Relaxed structures: WSeTe on HfSeS

In the stack, the two sheets are strained by up to about 3% to share a cell.

The stack (Hf16S16Se35Te19W19), relaxed in r2SCAN+rVV10:
105
Lattice="14.8326 0 0 -7.4163 12.8454 0 0 0 24.0797" pbc="T T F"
Se 1.854 1.071 7.009
Se 5.561 1.07 7.009
Se 9.271 1.07 7.008
Se 12.978 1.07 7.009
Se 0 4.282 7.009
Se 3.708 4.281 7.008
Se 7.416 4.282 7.009
Se 11.124 4.282 7.009
Se -1.856 7.493 7.008
Se 1.855 7.493 7.009
Se 5.562 7.493 7.009
Se 9.271 7.494 7.008
Se -3.707 10.703 7.009
Se 0 10.705 7.009
Se 3.707 10.705 7.008
Se 7.416 10.704 7.009
Hf 0 0 8.605
Hf 3.708 0 8.605
Hf 7.417 0 8.605
Hf 11.124 0 8.606
Hf -1.854 3.211 8.605
Hf 1.855 3.211 8.606
Hf 5.561 3.212 8.606
Hf 9.27 3.211 8.605
Hf -3.708 6.423 8.606
Hf -0.001 6.423 8.605
Hf 3.708 6.422 8.605
Hf 7.417 6.423 8.605
Hf -5.562 9.633 8.606
Hf -1.854 9.634 8.605
Hf 1.855 9.634 8.605
Hf 5.562 9.634 8.605
S -0.003 2.14 9.986
S 3.707 2.143 9.99
S 7.42 2.138 9.981
S 11.126 2.142 9.988
S 5.559 5.349 9.987
S -1.853 5.351 9.989
S 1.858 5.352 9.987
S 9.268 5.356 9.983
S -3.708 8.562 9.991
S -0.002 8.562 9.978
S 3.708 8.567 9.987
S 7.419 8.563 9.989
S -5.56 11.778 9.979
S -1.855 11.775 9.99
S 1.854 11.777 9.99
S 5.561 11.771 9.986
Te 4.214 0.619 13.597
Te 10.065 1.294 13.598
Te 1.095 1.972 13.6
Te 6.943 2.652 13.605
Te 12.801 3.324 13.597
Te 3.822 4.002 13.595
Te 9.681 4.673 13.604
Te 0.696 5.353 13.601
Te 6.558 6.031 13.6
Te -2.423 6.709 13.597
Te 3.432 7.378 13.6
Te 9.288 8.056 13.596
Te 0.312 8.735 13.608
Te 6.163 9.411 13.598
Te -2.813 10.086 13.597
Te 3.045 10.761 13.597
Te -5.938 11.435 13.608
Te -0.079 12.114 13.597
Te 5.775 12.795 13.601
W 0.31 0.171 15.467
W 6.165 0.845 15.466
W 12.019 1.523 15.466
W 3.044 2.198 15.465
W 8.897 2.872 15.468
W -0.081 3.549 15.466
W 5.773 4.228 15.466
W 11.632 4.903 15.466
W 2.651 5.578 15.466
W 8.508 6.254 15.466
W -0.472 6.932 15.467
W 5.384 7.607 15.466
W -3.594 8.283 15.465
W 2.264 8.959 15.467
W 8.116 9.633 15.467
W -0.861 10.313 15.467
W 4.994 10.989 15.466
W -3.983 11.664 15.466
W 1.871 12.338 15.465
Se 4.214 0.621 17.087
Se 10.068 1.296 17.087
Se 1.091 1.973 17.087
Se 6.945 2.649 17.087
Se 12.8 3.325 17.086
Se 3.823 4.001 17.086
Se 9.678 4.677 17.087
Se 0.7 5.353 17.087
Se 6.555 6.029 17.087
Se -2.423 6.706 17.087
Se 3.433 7.381 17.087
Se 9.288 8.057 17.086
Se 0.31 8.734 17.088
Se 6.165 9.41 17.087
Se -2.813 10.086 17.086
Se 3.043 10.762 17.086
Se -5.935 11.438 17.087
Se -0.08 12.114 17.087
Se 5.775 12.791 17.087
